Relaxed structures from a DFT study of Al at the (11-23)[1-100] symmetric tilt grain boundary in hcp Ru

They can include metastable forms and reference structures, such as a clean host or a free molecule. Learned potentials proposed many of the starting structures, and made any amorphous part.

A periodic cell (AlRu155), relaxed in r2SCAN with the first 21 atoms held:
156
Lattice="7.0255 -5.8839 0 7.0255 5.8839 0 0 0 26.038" pbc="T T T"
Ru 4.684 -3.165 0
Ru 9.367 -3.165 0
Ru 7.025 2.719 0
Ru 1.209 0.243 0.578
Ru 5.892 0.243 0.578
Ru 10.576 0.243 0.578
Ru 6.915 -2.147 1.208
Ru 4.573 3.737 1.208
Ru 9.257 3.737 1.208
Ru 6.079 -4.632 1.687
Ru 3.737 1.252 1.687
Ru 8.42 1.252 1.687
Ru 7.972 -4.632 24.351
Ru 5.631 1.252 24.351
Ru 10.314 1.252 24.351
Ru 7.135 -2.147 24.83
Ru 4.794 3.737 24.83
Ru 9.478 3.737 24.83
Ru 3.475 0.243 25.46
Ru 8.159 0.243 25.46
Ru 12.842 0.243 25.46
Ru 4.517 -1.293 2.035
Ru 9.203 -1.294 2.036
Ru 6.859 4.59 2.033
Ru 8.4 -3.759 2.559
Ru 6.059 2.126 2.559
Ru 10.742 2.124 2.559
Ru 2.169 -0.335 3.081
Ru 6.852 -0.335 3.081
Ru 11.535 -0.336 3.081
Ru 6.063 -2.793 3.597
Ru 3.721 3.094 3.596
Ru 8.403 3.094 3.595
Ru 6.861 -5.278 4.078
Ru 4.52 0.602 4.079
Ru 9.202 0.604 4.078
Ru 3.726 -1.88 4.543
Ru 8.411 -1.881 4.542
Ru 6.068 4.004 4.54
Ru 2.166 1.535 5.033
Ru 6.849 1.536 5.032
Ru 11.531 1.541 5.033
Ru 1.388 -0.93 5.53
Ru 6.073 -0.932 5.53
Ru 10.758 -0.931 5.529
Ru 6.855 -3.411 6.016
Ru 4.515 2.467 6.021
Ru 9.201 2.474 6.018
Ru 3.725 -0.009 6.515
Ru 8.408 -0.004 6.511
Ru 13.091 -0.014 6.515
Ru 4.514 -2.489 7
Ru 9.194 -2.486 6.997
Ru 6.856 3.396 7.003
Ru 1.391 0.916 7.484
Ru 6.072 0.918 7.486
Ru 10.756 0.912 7.489
Ru 2.162 -1.559 7.992
Ru 6.848 -1.55 7.984
Ru 11.534 -1.557 7.987
Ru 6.069 -4.018 8.475
Ru 3.729 1.861 8.466
Ru 8.417 1.863 8.47
Ru 9.203 -0.622 8.947
Ru 6.862 5.263 8.941
Ru 4.52 -0.621 8.957
Ru 3.721 -3.106 9.43
Ru 8.403 -3.109 9.425
Ru 6.072 2.77 9.438
Ru 2.177 0.324 9.923
Ru 6.864 0.328 9.923
Ru 11.537 0.317 9.924
Ru 6.06 -2.166 10.455
Ru 10.734 -2.135 10.468
Ru 8.406 3.747 10.47
Ru 4.518 1.295 10.941
Ru 6.854 -4.611 10.982
Ru 9.195 1.262 11.001
Ru 8.431 -1.289 11.346
Ru 6.056 4.631 11.333
Ru 3.692 -1.259 11.352
Ru 4.577 -3.754 11.806
Ru 9.267 -3.762 11.815
Ru 6.944 2.144 11.82
Ru 1.216 -0.269 12.392
Al 5.886 -0.317 12.357
Ru 10.601 -0.276 12.406
Ru 7.037 -2.792 13.05
Ru 4.683 3.111 13.014
Ru 9.373 3.11 13.033
Ru 8.07 -0.26 13.596
Ru 12.838 -0.258 13.619
Ru 3.423 -0.287 13.672
Ru 4.784 -3.728 14.222
Ru 9.469 -3.736 14.232
Ru 7.115 2.187 14.237
Ru 5.642 -1.231 14.698
Ru 10.311 -1.233 14.686
Ru 8.011 4.66 14.694
Ru 7.192 -4.593 15.062
Ru 4.83 1.301 15.075
Ru 9.515 1.287 15.052
Ru 3.303 -2.133 15.575
Ru 7.975 -2.114 15.553
Ru 5.625 3.768 15.574
Ru 2.504 0.345 16.13
Ru 7.195 0.349 16.098
Ru 11.872 0.34 16.099
Ru 5.642 -3.079 16.61
Ru 10.324 -3.08 16.616
Ru 7.988 2.803 16.619
Ru 4.847 -0.596 17.099
Ru 9.524 -0.6 17.089
Ru 7.182 5.284 17.094
Ru 7.974 -4 17.567
Ru 5.638 1.887 17.563
Ru 10.317 1.878 17.565
Ru 7.2 -1.535 18.05
Ru 2.519 -1.538 18.057
Ru 11.881 -1.535 18.055
Ru 3.294 0.929 18.549
Ru 7.973 0.933 18.545
Ru 12.657 0.933 18.545
Ru 4.853 -2.474 19.038
Ru 9.535 -2.471 19.041
Ru 7.193 3.414 19.04
Ru 0.958 0.01 19.528
Ru 5.642 0.009 19.531
Ru 10.323 0.01 19.526
Ru 7.192 -3.397 20.018
Ru 4.851 2.486 20.02
Ru 9.534 2.484 20.02
Ru 3.293 -0.922 20.51
Ru 7.977 -0.921 20.508
Ru 12.66 -0.921 20.511
Ru 2.52 1.548 21.005
Ru 7.203 1.548 21.005
Ru 11.886 1.547 21.004
Ru 5.641 -1.87 21.496
Ru 10.325 -1.869 21.498
Ru 7.983 4.014 21.496
Ru 7.19 -5.271 21.959
Ru 4.848 0.613 21.959
Ru 9.532 0.613 21.959
Ru 7.988 -2.781 22.442
Ru 5.647 3.104 22.442
Ru 10.331 3.103 22.443
Ru 2.517 -0.329 22.958
Ru 7.201 -0.328 22.958
Ru 11.885 -0.329 22.958
Ru 5.65 -3.755 23.479
Ru 3.308 2.13 23.48
Ru 7.992 2.129 23.479
Ru 4.85 -1.291 24.007
Ru 9.534 -1.29 24.007
Ru 7.192 4.594 24.006

A periodic cell (AlRu155), relaxed in r2SCAN with the first 21 atoms held:
156
Lattice="7.0255 -5.8839 0 7.0255 5.8839 0 0 0 26.038" pbc="T T T"
Ru 4.684 -3.165 0
Ru 9.367 -3.165 0
Ru 7.025 2.719 0
Ru 1.209 0.243 0.578
Ru 5.892 0.243 0.578
Ru 10.576 0.243 0.578
Ru 6.915 -2.147 1.208
Ru 4.573 3.737 1.208
Ru 9.257 3.737 1.208
Ru 6.079 -4.632 1.687
Ru 3.737 1.252 1.687
Ru 8.42 1.252 1.687
Ru 7.972 -4.632 24.351
Ru 5.631 1.252 24.351
Ru 10.314 1.252 24.351
Ru 7.135 -2.147 24.83
Ru 4.794 3.737 24.83
Ru 9.478 3.737 24.83
Ru 3.475 0.243 25.46
Ru 8.159 0.243 25.46
Ru 12.842 0.243 25.46
Ru 4.513 -1.29 2.032
Ru 9.198 -1.29 2.034
Ru 6.856 4.594 2.031
Ru 8.397 -3.756 2.559
Ru 6.055 2.128 2.558
Ru 10.739 2.127 2.56
Ru 2.161 -0.329 3.079
Ru 6.844 -0.329 3.08
Ru 11.528 -0.33 3.081
Ru 6.054 -2.783 3.594
Ru 3.712 3.1 3.595
Ru 8.396 3.101 3.595
Ru 6.85 -5.276 4.081
Ru 4.51 0.611 4.078
Ru 9.192 0.611 4.08
Ru 3.715 -1.871 4.54
Ru 8.399 -1.873 4.543
Ru 6.056 4.013 4.539
Ru 2.151 1.546 5.034
Ru 6.835 1.547 5.03
Ru 11.518 1.546 5.032
Ru 1.374 -0.922 5.528
Ru 6.058 -0.922 5.526
Ru 10.742 -0.926 5.532
Ru 6.84 -3.401 6.017
Ru 4.498 2.486 6.021
Ru 9.18 2.484 6.019
Ru 3.706 0.006 6.507
Ru 8.388 -0.001 6.512
Ru 13.075 0.003 6.508
Ru 4.494 -2.477 6.996
Ru 9.178 -2.476 7.006
Ru 6.836 3.403 7.001
Ru 1.369 0.933 7.49
Ru 6.051 0.931 7.489
Ru 10.733 0.931 7.484
Ru 2.139 -1.535 7.982
Ru 6.826 -1.533 7.981
Ru 11.504 -1.536 7.987
Ru 6.041 -4.005 8.466
Ru 3.702 1.871 8.49
Ru 8.383 1.876 8.479
Ru 4.494 -0.604 8.937
Ru 9.174 -0.606 8.94
Ru 6.84 5.29 8.945
Ru 3.694 -3.087 9.409
Ru 8.374 -3.091 9.433
Ru 6.037 2.794 9.422
Ru 2.139 0.336 9.942
Ru 6.809 0.333 9.937
Ru 11.508 0.328 9.935
Ru 6.02 -2.113 10.464
Ru 10.699 -2.127 10.475
Ru 8.379 3.754 10.456
Ru 6.815 -4.628 10.946
Ru 4.486 1.307 10.989
Ru 9.193 1.301 10.986
Ru 3.701 -1.24 11.329
Ru 8.356 -1.228 11.334
Ru 6.037 4.631 11.335
Ru 4.52 -3.738 11.814
Ru 6.904 2.157 11.807
Ru 9.217 -3.734 11.855
Ru 1.194 -0.259 12.429
Ru 10.571 -0.261 12.433
Ru 5.894 -0.242 12.399
Al 7.023 -2.809 13.021
Ru 4.711 3.151 13.04
Ru 9.322 3.155 12.988
Ru 3.474 -0.276 13.614
Ru 8.148 -0.263 13.648
Ru 12.848 -0.279 13.622
Ru 4.834 -3.752 14.182
Ru 9.522 -3.759 14.225
Ru 7.141 2.138 14.231
Ru 10.342 -1.254 14.711
Ru 5.687 -1.241 14.704
Ru 8.008 4.618 14.706
Ru 9.559 1.291 15.044
Ru 7.23 -4.645 15.091
Ru 4.852 1.288 15.053
Ru 3.347 -2.141 15.562
Ru 8.024 -2.126 15.578
Ru 5.666 3.741 15.582
Ru 2.536 0.313 16.108
Ru 7.235 0.32 16.104
Ru 11.905 0.322 16.101
Ru 5.671 -3.104 16.605
Ru 3.325 2.784 16.627
Ru 8.008 2.781 16.615
Ru 4.872 -0.618 17.098
Ru 9.552 -0.615 17.102
Ru 7.205 5.277 17.096
Ru 10.343 1.859 17.547
Ru 8.005 -4.017 17.573
Ru 5.663 1.864 17.56
Ru 2.541 -1.55 18.052
Ru 7.219 -1.546 18.059
Ru 11.906 -1.548 18.057
Ru 7.996 0.921 18.55
Ru 12.677 0.922 18.549
Ru 3.313 0.92 18.554
Ru 4.868 -2.487 19.032
Ru 9.553 -2.488 19.042
Ru 7.212 3.392 19.038
Ru 0.973 -0.006 19.531
Ru 5.66 -0.01 19.526
Ru 10.342 -0.003 19.532
Ru 7.208 -3.41 20.022
Ru 4.868 2.474 20.02
Ru 9.55 2.476 20.017
Ru 3.307 -0.935 20.507
Ru 7.991 -0.931 20.512
Ru 12.675 -0.93 20.511
Ru 2.532 1.538 21.006
Ru 7.214 1.539 21.008
Ru 11.898 1.539 21.004
Ru 5.651 -1.878 21.495
Ru 10.335 -1.876 21.499
Ru 7.994 4.007 21.5
Ru 7.199 -5.282 21.958
Ru 4.857 0.605 21.959
Ru 9.54 0.605 21.96
Ru 7.997 -2.787 22.444
Ru 5.654 3.097 22.444
Ru 10.339 3.097 22.443
Ru 2.523 -0.334 22.958
Ru 7.207 -0.334 22.958
Ru 11.89 -0.333 22.959
Ru 5.655 -3.758 23.479
Ru 3.313 2.124 23.479
Ru 7.996 2.125 23.48
Ru 4.853 -1.293 24.006
Ru 9.538 -1.293 24.008
Ru 7.195 4.591 24.009

A periodic cell (AlRu155), relaxed in r2SCAN with the first 21 atoms held:
156
Lattice="7.0255 -5.8839 0 7.0255 5.8839 0 0 0 26.038" pbc="T T T"
Ru 4.684 -3.165 0
Ru 9.367 -3.165 0
Ru 7.025 2.719 0
Ru 1.209 0.243 0.578
Ru 5.892 0.243 0.578
Ru 10.576 0.243 0.578
Ru 6.915 -2.147 1.208
Ru 4.573 3.737 1.208
Ru 9.257 3.737 1.208
Ru 6.079 -4.632 1.687
Ru 3.737 1.252 1.687
Ru 8.42 1.252 1.687
Ru 7.972 -4.632 24.351
Ru 5.631 1.252 24.351
Ru 10.314 1.252 24.351
Ru 7.135 -2.147 24.83
Ru 4.794 3.737 24.83
Ru 9.478 3.737 24.83
Ru 3.475 0.243 25.46
Ru 8.159 0.243 25.46
Ru 12.842 0.243 25.46
Ru 4.515 -1.292 2.034
Ru 9.198 -1.29 2.035
Ru 6.857 4.593 2.033
Ru 8.398 -3.758 2.558
Ru 6.056 2.126 2.559
Ru 10.739 2.125 2.559
Ru 2.162 -0.336 3.084
Ru 6.848 -0.331 3.079
Ru 11.529 -0.332 3.081
Ru 6.057 -2.786 3.593
Ru 3.714 3.098 3.596
Ru 8.398 3.102 3.595
Ru 6.852 -5.277 4.079
Ru 4.511 0.608 4.079
Ru 9.197 0.609 4.077
Ru 3.718 -1.871 4.541
Ru 8.401 -1.875 4.539
Ru 6.058 4.007 4.542
Ru 2.153 1.543 5.033
Ru 6.838 1.546 5.032
Ru 11.521 1.544 5.032
Ru 1.378 -0.927 5.529
Ru 6.059 -0.926 5.527
Ru 10.745 -0.932 5.535
Ru 6.843 -3.403 6.018
Ru 4.501 2.48 6.026
Ru 9.184 2.472 6.027
Ru 3.708 0.001 6.51
Ru 8.393 -0.002 6.51
Ru 13.08 -0.001 6.508
Ru 4.498 -2.48 6.998
Ru 9.187 -2.476 6.99
Ru 6.839 3.401 6.997
Ru 1.371 0.929 7.489
Ru 6.053 0.921 7.49
Ru 10.739 0.927 7.492
Ru 2.142 -1.533 7.992
Ru 6.824 -1.54 7.973
Ru 11.511 -1.542 7.975
Ru 6.051 -4.014 8.472
Ru 3.706 1.867 8.493
Ru 8.392 1.872 8.477
Ru 4.502 -0.611 8.948
Ru 9.179 -0.614 8.946
Ru 6.843 5.28 8.952
Ru 3.701 -3.1 9.422
Ru 8.376 -3.074 9.412
Ru 6.034 2.79 9.424
Ru 2.159 0.312 9.924
Ru 6.812 0.332 9.929
Ru 11.536 0.334 9.941
Ru 10.721 -2.106 10.445
Ru 6.042 -2.146 10.483
Ru 8.388 3.754 10.466
Ru 6.776 -4.636 10.952
Ru 4.498 1.264 10.989
Ru 9.199 1.3 10.983
Ru 3.708 -1.246 11.332
Ru 8.349 -1.198 11.308
Ru 6.045 4.608 11.35
Ru 4.533 -3.743 11.824
Al 9.231 -3.717 11.792
Ru 6.909 2.135 11.813
Ru 5.907 -0.277 12.411
Ru 10.573 -0.28 12.404
Ru 1.218 -0.235 12.417
Ru 7.113 -2.773 13.041
Ru 9.343 3.166 13.013
Ru 4.721 3.134 13.082
Ru 3.484 -0.273 13.623
Ru 8.154 -0.262 13.625
Ru 12.837 -0.269 13.612
Ru 9.526 -3.756 14.231
Ru 4.814 -3.741 14.22
Ru 7.146 2.145 14.233
Ru 5.67 -1.266 14.691
Ru 10.336 -1.251 14.693
Ru 7.986 4.641 14.711
Ru 7.201 -4.605 15.057
Ru 4.877 1.269 15.063
Ru 9.549 1.287 15.054
Ru 3.324 -2.133 15.575
Ru 8.014 -2.147 15.575
Ru 5.667 3.748 15.593
Ru 2.532 0.321 16.102
Ru 7.218 0.323 16.106
Ru 11.895 0.327 16.102
Ru 5.662 -3.101 16.617
Ru 10.344 -3.098 16.609
Ru 8.005 2.784 16.616
Ru 4.866 -0.619 17.093
Ru 9.547 -0.612 17.094
Ru 7.203 5.272 17.103
Ru 7.995 -4.015 17.563
Ru 5.654 1.864 17.564
Ru 10.339 1.866 17.563
Ru 7.218 -1.551 18.051
Ru 11.896 -1.556 18.051
Ru 2.534 -1.549 18.054
Ru 3.307 0.92 18.547
Ru 7.992 0.921 18.549
Ru 12.674 0.92 18.55
Ru 4.866 -2.481 19.039
Ru 9.549 -2.485 19.039
Ru 7.207 3.4 19.039
Ru 0.971 -0.004 19.531
Ru 5.655 -0.003 19.529
Ru 10.337 -0.002 19.531
Ru 7.205 -3.409 20.019
Ru 4.862 2.475 20.019
Ru 9.546 2.477 20.02
Ru 3.305 -0.931 20.509
Ru 7.987 -0.929 20.51
Ru 12.671 -0.93 20.508
Ru 2.529 1.54 21.004
Ru 7.212 1.54 21.005
Ru 11.896 1.539 21.005
Ru 5.649 -1.877 21.497
Ru 10.332 -1.875 21.496
Ru 7.99 4.007 21.497
Ru 7.197 -5.277 21.96
Ru 4.855 0.606 21.96
Ru 9.538 0.607 21.959
Ru 7.995 -2.787 22.443
Ru 5.652 3.097 22.443
Ru 10.336 3.097 22.443
Ru 2.521 -0.333 22.957
Ru 7.205 -0.334 22.958
Ru 11.888 -0.333 22.956
Ru 5.653 -3.758 23.479
Ru 3.312 2.125 23.48
Ru 7.995 2.126 23.48
Ru 4.852 -1.293 24.006
Ru 9.536 -1.294 24.007
Ru 7.194 4.591 24.007

A periodic cell (AlRu155), relaxed in r2SCAN with the first 21 atoms held:
156
Lattice="7.0255 -5.8839 0 7.0255 5.8839 0 0 0 26.038" pbc="T T T"
Ru 4.684 -3.165 0
Ru 9.367 -3.165 0
Ru 7.025 2.719 0
Ru 1.209 0.243 0.578
Ru 5.892 0.243 0.578
Ru 10.576 0.243 0.578
Ru 6.915 -2.147 1.208
Ru 4.573 3.737 1.208
Ru 9.257 3.737 1.208
Ru 6.079 -4.632 1.687
Ru 3.737 1.252 1.687
Ru 8.42 1.252 1.687
Ru 7.972 -4.632 24.351
Ru 5.631 1.252 24.351
Ru 10.314 1.252 24.351
Ru 7.135 -2.147 24.83
Ru 4.794 3.737 24.83
Ru 9.478 3.737 24.83
Ru 3.475 0.243 25.46
Ru 8.159 0.243 25.46
Ru 12.842 0.243 25.46
Ru 4.518 -1.293 2.035
Ru 9.201 -1.292 2.033
Ru 6.86 4.591 2.034
Ru 8.401 -3.762 2.563
Ru 6.059 2.126 2.56
Ru 10.742 2.126 2.557
Ru 2.168 -0.331 3.08
Ru 6.85 -0.334 3.082
Ru 11.535 -0.332 3.079
Ru 6.062 -2.787 3.597
Ru 3.721 3.096 3.596
Ru 8.403 3.098 3.593
Ru 6.861 -5.276 4.077
Ru 4.52 0.605 4.08
Ru 9.203 0.606 4.076
Ru 3.725 -1.875 4.542
Ru 8.409 -1.877 4.541
Ru 6.069 4.008 4.541
Ru 2.162 1.542 5.031
Ru 6.849 1.534 5.038
Ru 11.531 1.539 5.03
Ru 1.388 -0.936 5.534
Ru 6.07 -0.931 5.534
Ru 10.756 -0.93 5.529
Ru 6.854 -3.41 6.022
Ru 4.514 2.475 6.019
Ru 9.196 2.475 6.024
Ru 3.724 -0.006 6.505
Ru 8.406 -0.002 6.504
Ru 13.089 -0.005 6.505
Ru 4.512 -2.492 7.006
Ru 9.196 -2.484 7
Ru 6.856 3.398 7.006
Ru 1.389 0.925 7.49
Ru 6.074 0.921 7.485
Ru 10.755 0.922 7.481
Ru 2.163 -1.551 7.982
Ru 6.851 -1.55 7.987
Ru 11.525 -1.545 7.982
Ru 6.065 -4.018 8.485
Ru 3.721 1.871 8.479
Ru 8.415 1.859 8.489
Ru 4.524 -0.614 8.94
Ru 9.199 -0.598 8.935
Ru 6.858 5.262 8.946
Ru 3.735 -3.102 9.433
Ru 8.393 -3.125 9.414
Ru 6.04 2.795 9.432
Ru 2.165 0.312 9.925
Ru 6.854 0.342 9.92
Ru 11.528 0.31 9.936
Ru 10.774 -2.157 10.463
Ru 6.062 -2.147 10.454
Ru 8.392 3.755 10.457
Ru 6.869 -4.607 10.987
Ru 4.521 1.273 10.981
Ru 9.204 1.307 10.95
Ru 3.725 -1.263 11.332
Al 8.374 -1.314 11.334
Ru 6.074 4.623 11.345
Ru 4.588 -3.756 11.824
Ru 9.261 -3.799 11.813
Ru 6.927 2.124 11.813
Ru 1.213 -0.279 12.434
Ru 5.868 -0.263 12.435
Ru 10.539 -0.289 12.395
Ru 7.032 -2.771 13.034
Ru 4.69 3.135 13.027
Ru 9.371 3.146 13.023
Ru 8.083 -0.262 13.637
Ru 3.482 -0.239 13.599
Ru 12.804 -0.234 13.604
Ru 4.785 -3.717 14.24
Ru 9.459 -3.735 14.223
Ru 7.124 2.167 14.228
Ru 5.65 -1.243 14.704
Ru 10.312 -1.248 14.686
Ru 7.959 4.636 14.703
Ru 9.531 1.291 15.038
Ru 7.184 -4.6 15.07
Ru 4.844 1.302 15.07
Ru 3.294 -2.123 15.582
Ru 7.988 -2.133 15.575
Ru 5.64 3.762 15.58
Ru 2.507 0.336 16.095
Ru 7.201 0.336 16.099
Ru 11.869 0.335 16.1
Ru 5.643 -3.094 16.62
Ru 10.324 -3.091 16.617
Ru 7.986 2.794 16.614
Ru 4.847 -0.606 17.093
Ru 9.528 -0.607 17.092
Ru 7.183 5.279 17.099
Ru 7.979 -4.01 17.567
Ru 5.638 1.875 17.562
Ru 10.318 1.876 17.555
Ru 2.516 -1.539 18.054
Ru 7.199 -1.539 18.055
Ru 11.884 -1.539 18.056
Ru 3.292 0.93 18.547
Ru 12.657 0.93 18.549
Ru 7.976 0.929 18.551
Ru 4.849 -2.477 19.039
Ru 9.535 -2.477 19.039
Ru 7.193 3.406 19.04
Ru 0.957 0.004 19.531
Ru 5.641 0.003 19.528
Ru 10.323 0.003 19.527
Ru 7.192 -3.402 20.02
Ru 4.851 2.48 20.019
Ru 9.535 2.482 20.019
Ru 3.292 -0.924 20.509
Ru 7.977 -0.925 20.509
Ru 12.66 -0.925 20.51
Ru 2.519 1.545 21.005
Ru 7.202 1.545 21.005
Ru 11.886 1.545 21.005
Ru 5.64 -1.871 21.498
Ru 10.324 -1.871 21.497
Ru 7.982 4.012 21.498
Ru 7.189 -5.275 21.96
Ru 4.848 0.609 21.959
Ru 9.532 0.61 21.959
Ru 7.988 -2.783 22.442
Ru 5.646 3.1 22.443
Ru 10.331 3.1 22.443
Ru 2.517 -0.331 22.958
Ru 7.2 -0.331 22.958
Ru 11.885 -0.331 22.958
Ru 5.65 -3.756 23.479
Ru 3.308 2.128 23.48
Ru 7.992 2.127 23.479
Ru 4.85 -1.292 24.007
Ru 9.533 -1.292 24.007
Ru 7.193 4.592 24.008

A periodic cell (AlRu155), relaxed in r2SCAN with the first 21 atoms held:
156
Lattice="7.0255 -5.8839 0 7.0255 5.8839 0 0 0 26.038" pbc="T T T"
Ru 4.684 -3.165 0
Ru 9.367 -3.165 0
Ru 7.025 2.719 0
Ru 1.209 0.243 0.578
Ru 5.892 0.243 0.578
Ru 10.576 0.243 0.578
Ru 6.915 -2.147 1.208
Ru 4.573 3.737 1.208
Ru 9.257 3.737 1.208
Ru 6.079 -4.632 1.687
Ru 3.737 1.252 1.687
Ru 8.42 1.252 1.687
Ru 7.972 -4.632 24.351
Ru 5.631 1.252 24.351
Ru 10.314 1.252 24.351
Ru 7.135 -2.147 24.83
Ru 4.794 3.737 24.83
Ru 9.478 3.737 24.83
Ru 3.475 0.243 25.46
Ru 8.159 0.243 25.46
Ru 12.842 0.243 25.46
Ru 4.518 -1.293 2.035
Ru 9.201 -1.292 2.029
Ru 6.855 4.597 2.033
Ru 8.4 -3.757 2.558
Ru 6.058 2.131 2.56
Ru 10.741 2.131 2.56
Ru 2.164 -0.329 3.079
Ru 6.849 -0.334 3.084
Ru 11.536 -0.329 3.078
Ru 6.059 -2.786 3.6
Ru 3.719 3.1 3.598
Ru 8.401 3.09 3.605
Ru 6.858 -5.276 4.079
Ru 4.514 0.609 4.077
Ru 9.198 0.611 4.083
Ru 3.723 -1.873 4.538
Ru 8.402 -1.87 4.532
Ru 6.067 4.01 4.538
Ru 2.16 1.546 5.033
Ru 6.846 1.541 5.039
Ru 11.528 1.537 5.037
Ru 1.387 -0.918 5.538
Ru 6.065 -0.927 5.52
Ru 10.757 -0.923 5.523
Ru 6.852 -3.404 6.025
Ru 4.508 2.483 6.019
Ru 9.194 2.478 6.021
Ru 3.715 0.003 6.515
Ru 8.403 -0.011 6.523
Ru 13.087 -0.003 6.515
Ru 4.508 -2.477 7
Ru 9.198 -2.457 6.978
Ru 6.85 3.4 7.006
Ru 1.375 0.908 7.476
Ru 6.048 0.938 7.49
Ru 10.765 0.936 7.489
Ru 2.155 -1.544 7.998
Ru 6.84 -1.52 7.965
Ru 11.52 -1.549 7.987
Ru 6.054 -4.028 8.472
Ru 3.74 1.863 8.488
Ru 8.401 1.876 8.48
Ru 4.516 -0.617 8.942
Ru 9.194 -0.587 8.925
Ru 6.86 5.274 8.947
Ru 3.711 -3.101 9.428
Al 8.373 -3.118 9.38
Ru 6.054 2.785 9.431
Ru 6.841 0.328 9.936
Ru 11.523 0.322 9.932
Ru 2.166 0.301 9.979
Ru 6.038 -2.129 10.477
Ru 10.748 -2.143 10.46
Ru 8.397 3.741 10.474
Ru 6.824 -4.636 11.007
Ru 4.512 1.282 11.002
Ru 9.192 1.27 10.997
Ru 3.747 -1.263 11.335
Ru 8.384 -1.29 11.33
Ru 6.037 4.625 11.336
Ru 4.562 -3.747 11.815
Ru 9.22 -3.715 11.807
Ru 6.913 2.141 11.813
Ru 5.898 -0.258 12.438
Ru 10.592 -0.271 12.418
Ru 1.21 -0.247 12.43
Ru 7.009 -2.735 13.03
Ru 4.707 3.143 13.045
Ru 9.368 3.149 13.024
Ru 3.476 -0.255 13.602
Ru 8.175 -0.255 13.583
Ru 12.843 -0.251 13.609
Ru 4.795 -3.742 14.229
Ru 9.496 -3.748 14.208
Ru 7.139 2.138 14.228
Ru 5.632 -1.259 14.71
Ru 10.321 -1.257 14.702
Ru 7.98 4.627 14.703
Ru 7.198 -4.601 15.056
Ru 4.854 1.281 15.059
Ru 9.534 1.286 15.056
Ru 3.315 -2.133 15.58
Ru 8.004 -2.139 15.573
Ru 5.654 3.748 15.581
Ru 2.519 0.325 16.1
Ru 7.208 0.321 16.094
Ru 11.89 0.326 16.103
Ru 5.651 -3.101 16.616
Ru 10.332 -3.104 16.613
Ru 7.992 2.78 16.614
Ru 4.852 -0.612 17.1
Ru 9.538 -0.615 17.095
Ru 7.194 5.271 17.097
Ru 7.987 -4.014 17.559
Ru 5.647 1.868 17.562
Ru 10.329 1.869 17.563
Ru 2.523 -1.546 18.053
Ru 7.208 -1.547 18.052
Ru 11.891 -1.548 18.055
Ru 3.297 0.923 18.548
Ru 7.983 0.922 18.545
Ru 12.666 0.921 18.549
Ru 4.857 -2.483 19.04
Ru 9.541 -2.483 19.037
Ru 7.199 3.4 19.038
Ru 0.964 -0.003 19.529
Ru 5.648 -0.003 19.529
Ru 10.331 -0.003 19.528
Ru 7.198 -3.408 20.018
Ru 4.856 2.475 20.018
Ru 9.54 2.476 20.018
Ru 3.298 -0.93 20.509
Ru 7.982 -0.931 20.508
Ru 12.666 -0.93 20.509
Ru 2.523 1.541 21.005
Ru 7.207 1.54 21.004
Ru 11.891 1.54 21.005
Ru 5.644 -1.876 21.497
Ru 10.328 -1.875 21.497
Ru 7.986 4.008 21.497
Ru 7.193 -5.277 21.96
Ru 4.851 0.607 21.959
Ru 9.534 0.606 21.959
Ru 7.991 -2.787 22.442
Ru 5.649 3.097 22.442
Ru 10.333 3.097 22.442
Ru 2.519 -0.333 22.957
Ru 7.203 -0.333 22.957
Ru 11.887 -0.333 22.957
Ru 5.652 -3.758 23.479
Ru 3.31 2.125 23.48
Ru 7.994 2.126 23.479
Ru 4.852 -1.293 24.008
Ru 9.535 -1.293 24.007
Ru 7.193 4.591 24.008
